Relaxed point defects in GeZn2Te4 (I-4)

Each is one defect in a periodic cell, named by the atoms that it adds and removes. Nearby atoms may have rearranged, and its site needn't be the most stable one. Unless it was free, the lattice is the bulk crystal's, which may come from another functional.

One Zn vacancy (Ge9Te36Zn17, net moment 2 μB), relaxed in r2SCAN+rVV10:
62
Lattice="0 0 11.8665 8.8636 8.8636 -5.9333 -8.8636 8.8636 5.9333" pbc="T T T"
Te 7.31 7.545 -4.355
Te 4.642 7.553 -1.591
Zn 2.922 2.952 -0.029
Ge 5.905 5.908 -0.002
Zn 2.937 8.853 -0.002
Ge 0 11.815 0
Zn 2.961 14.752 0.003
Te 1.241 1.651 1.558
Te -1.242 4.253 1.558
Te 4.329 4.554 1.588
Te 1.554 7.222 1.578
Te -1.562 10.477 1.606
Te 4.319 10.459 1.604
Te 1.562 13.154 1.606
Zn 5.839 8.783 2.95
Zn 0.008 8.848 2.965
Zn -0.008 14.781 2.965
Te 4.222 7.214 4.343
Te -1.604 7.279 4.345
Te -4.292 10.424 4.348
Te 1.623 10.427 4.332
Te -1.623 13.203 4.332
Te 4.292 13.206 4.348
Te -1.3 1.712 4.376
Te 1.301 4.191 4.375
Te -4.272 4.505 4.356
Ge -2.956 8.856 5.936
Ge 2.959 8.858 5.931
Zn 0 11.815 5.933
Zn 0.002 0.033 5.961
Ge -2.942 2.944 5.974
Ge 2.942 2.959 5.974
Zn -0.003 5.87 5.961
Te 1.39 7.521 7.517
Te -4.604 7.596 7.523
Te -1.387 10.192 7.535
Te 4.534 10.213 7.521
Te 1.387 13.438 7.535
Te -1.39 16.109 7.517
Te 1.453 1.56 7.599
Te -1.453 4.342 7.599
Zn -3.035 5.979 8.918
Zn 3.025 5.984 8.883
Zn -2.965 11.806 8.903
Zn 2.964 11.824 8.903
Te -1.39 1.501 10.203
Te 1.39 4.402 10.202
Te -7.26 7.488 10.278
Te -1.355 7.496 10.262
Te -4.592 10.261 10.289
Te 1.338 10.252 10.261
Te -1.338 13.378 10.261
Te 1.355 16.134 10.262
Ge 0.008 0.01 11.827
Zn -2.922 2.95 11.838
Ge -0.008 5.893 11.827
Ge -5.908 5.911 11.869
Zn -2.961 8.878 11.869
Zn -2.937 14.777 11.864
Te -4.259 7.17 13.456
Te -4.319 13.171 13.47
Zn -5.828 8.787 14.851
